Relaxed structures: Ca3InO

One point defect at a time was put into Ca3InO: O vacancy; In vacancy. The perfect cell has 35 atoms. Its lattice was held, and the atoms relaxed.

Ca3InO (Pm-3m), relaxed in r2SCAN+D4:
{"group": "Pm-3m", "cell": {"a": 4.852}, "sites": [["Ca", "3c", 0, 0.5, 0.5], ["In", "1a", 0, 0, 0], ["O", "1b", 0.5, 0.5, 0.5]]}

A neutral O vacancy in Ca3InO (Pm-3m), 35-atom cell, relaxed in r2SCAN:
{"group": "R-3", "cell": {"a": 18.197, "c": 8.424}, "sites": [["Ca", "9e", 0, 0.5, 0], ["Ca", "18f", 0.0226, 0.6193, 0.3333], ["Ca", "18f", 0.0244, 0.1253, 0.3246], ["Ca", "18f", 0.0729, 0.8564, 0.9997], ["In", "3a", 0, 0, 0], ["In", "18f", 0.047, 0.2363, 0.6659], ["O", "18f", 0.0474, 0.2393, 0.165]]}

A neutral O vacancy in Ca3InO (Pm-3m), 35-atom cell, relaxed in PBEsol:
{"group": "R-3", "cell": {"a": 18.038, "c": 8.35}, "sites": [["Ca", "9e", 0, 0.5, 0], ["Ca", "18f", 0.0226, 0.6193, 0.3334], ["Ca", "18f", 0.0244, 0.125, 0.3249], ["Ca", "18f", 0.0728, 0.8564, 0.9997], ["In", "3a", 0, 0, 0], ["In", "18f", 0.047, 0.2362, 0.6658], ["O", "18f", 0.0474, 0.2392, 0.1651]]}

A neutral O vacancy in Ca3InO (Pm-3m), 35-atom cell, relaxed in r2SCAN+D4:
{"group": "R-3", "cell": {"a": 18.153, "c": 8.403}, "sites": [["Ca", "9e", 0, 0.5, 0], ["Ca", "18f", 0.0226, 0.6193, 0.3334], ["Ca", "18f", 0.0244, 0.1252, 0.3248], ["Ca", "18f", 0.0728, 0.8564, 0.9997], ["In", "3a", 0, 0, 0], ["In", "18f", 0.047, 0.2363, 0.6659], ["O", "18f", 0.0474, 0.2393, 0.1649]]}

A neutral In vacancy in Ca3InO (Pm-3m), 35-atom cell, relaxed in r2SCAN:
{"group": "R-3", "cell": {"a": 18.197, "c": 8.424}, "sites": [["Ca", "9e", 0, 0.5, 0], ["Ca", "18f", 0.0244, 0.6203, 0.3296], ["Ca", "18f", 0.0249, 0.1215, 0.3382], ["Ca", "18f", 0.0733, 0.8539, 0.9988], ["In", "18f", 0.0475, 0.2351, 0.6724], ["O", "3b", 0, 0, 0.5], ["O", "18f", 0.0475, 0.2371, 0.1668]]}

A neutral In vacancy in Ca3InO (Pm-3m), 35-atom cell, relaxed in PBEsol:
{"group": "R-3", "cell": {"a": 18.038, "c": 8.35}, "sites": [["Ca", "9e", 0, 0.5, 0], ["Ca", "18f", 0.0243, 0.6202, 0.33], ["Ca", "18f", 0.0249, 0.1214, 0.338], ["Ca", "18f", 0.0732, 0.8541, 0.9988], ["In", "18f", 0.0476, 0.2355, 0.6716], ["O", "3b", 0, 0, 0.5], ["O", "18f", 0.0475, 0.2369, 0.1666]]}

A neutral In vacancy in Ca3InO (Pm-3m), 35-atom cell, relaxed in r2SCAN+D4:
{"group": "R-3", "cell": {"a": 18.153, "c": 8.403}, "sites": [["Ca", "9e", 0, 0.5, 0], ["Ca", "18f", 0.0243, 0.6203, 0.3297], ["Ca", "18f", 0.0249, 0.1214, 0.3381], ["Ca", "18f", 0.0733, 0.854, 0.9988], ["In", "18f", 0.0475, 0.2352, 0.6722], ["O", "3b", 0, 0, 0.5], ["O", "18f", 0.0475, 0.2371, 0.1667]]}
